Relaxed surfaces of CaYAl4 (F-43m)

Miller indices refer to the conventional cell with roughly a = 7.9 Å. A slab's termination, or an adsorbate's site, needn't be the most stable one. Unless it was free, the lattice is the bulk crystal's, which may come from another functional.

A (110) slab (16 Al, 4 Ca and 4 Y atoms), relaxed in RPBE:
24
Lattice="5.6599 0 0 0 8.0043 0 0 0 26.6138" pbc="T T F"
Al 0 3.001 7.862
Ca 0 7.935 8.892
Y 2.83 2.153 9.057
Al 1.43 4.914 9.186
Al 4.23 4.914 9.186
Al 2.83 7.04 10.303
Al 0 3.027 10.601
Y 0 6.062 11.848
Al 1.422 1.01 11.869
Al 4.238 1.01 11.869
Ca 2.83 3.988 11.991
Al 2.83 6.975 13.226
Al 0 2.973 13.388
Ca 0 7.99 14.622
Al 1.408 5.012 14.745
Al 4.252 5.012 14.745
Y 2.83 2.06 14.766
Al 2.83 7.029 16.013
Al 0 3.038 16.311
Al 1.4 0.912 17.428
Al 4.26 0.912 17.428
Y 0 6.156 17.557
Ca 2.83 3.933 17.722
Al 2.83 7.003 18.752

A (110) slab with Cl added as an adsorbate (32 Al, 8 Ca, 1 Cl and 8 Y atoms), relaxed in RPBE with the first 26 atoms held:
49
Lattice="5.6599 8.0043 0 -5.6599 8.0043 0 0 0 26.6138" pbc="T T F"
Al 0 3.001 6.612
Al 0 11.005 6.612
Ca 0 7.935 7.642
Ca 0 15.939 7.642
Y -2.83 10.158 7.807
Y 2.83 10.158 7.807
Al -1.43 4.914 7.936
Al 1.43 4.914 7.936
Al -1.43 12.918 7.936
Al 1.43 12.918 7.936
Al -2.83 7.04 9.053
Al 2.83 7.04 9.053
Al 0 3.027 9.351
Al 0 11.031 9.351
Y 0 6.062 10.598
Al -4.238 9.014 10.619
Al -1.422 9.014 10.619
Al 1.422 9.014 10.619
Al 4.238 9.014 10.619
Y 0 14.066 10.598
Ca -2.83 11.992 10.741
Ca 2.83 11.992 10.741
Al -2.83 6.975 11.976
Al 2.83 6.975 11.976
Al 0 2.973 12.138
Al 0 10.977 12.138
Ca 0 7.949 13.342
Ca 0 0 13.395
Al -1.412 5.014 13.514
Al 1.412 5.013 13.514
Y -2.839 10.098 13.545
Y 2.839 10.098 13.545
Al -1.407 13.024 13.522
Al 1.407 13.024 13.522
Al -2.843 7.041 14.771
Al 2.843 7.041 14.771
Al 0 10.902 14.841
Al 0 3.064 15.11
Al -1.382 8.9 16.128
Al 1.382 8.899 16.128
Al -4.245 8.949 16.218
Al 4.245 8.949 16.218
Y 0 6.137 16.324
Y 0 14.21 16.384
Ca -2.71 11.915 16.626
Ca 2.709 11.914 16.628
Al -2.758 7.064 17.513
Al 2.76 7.063 17.513
Cl 0.009 12.203 18.106
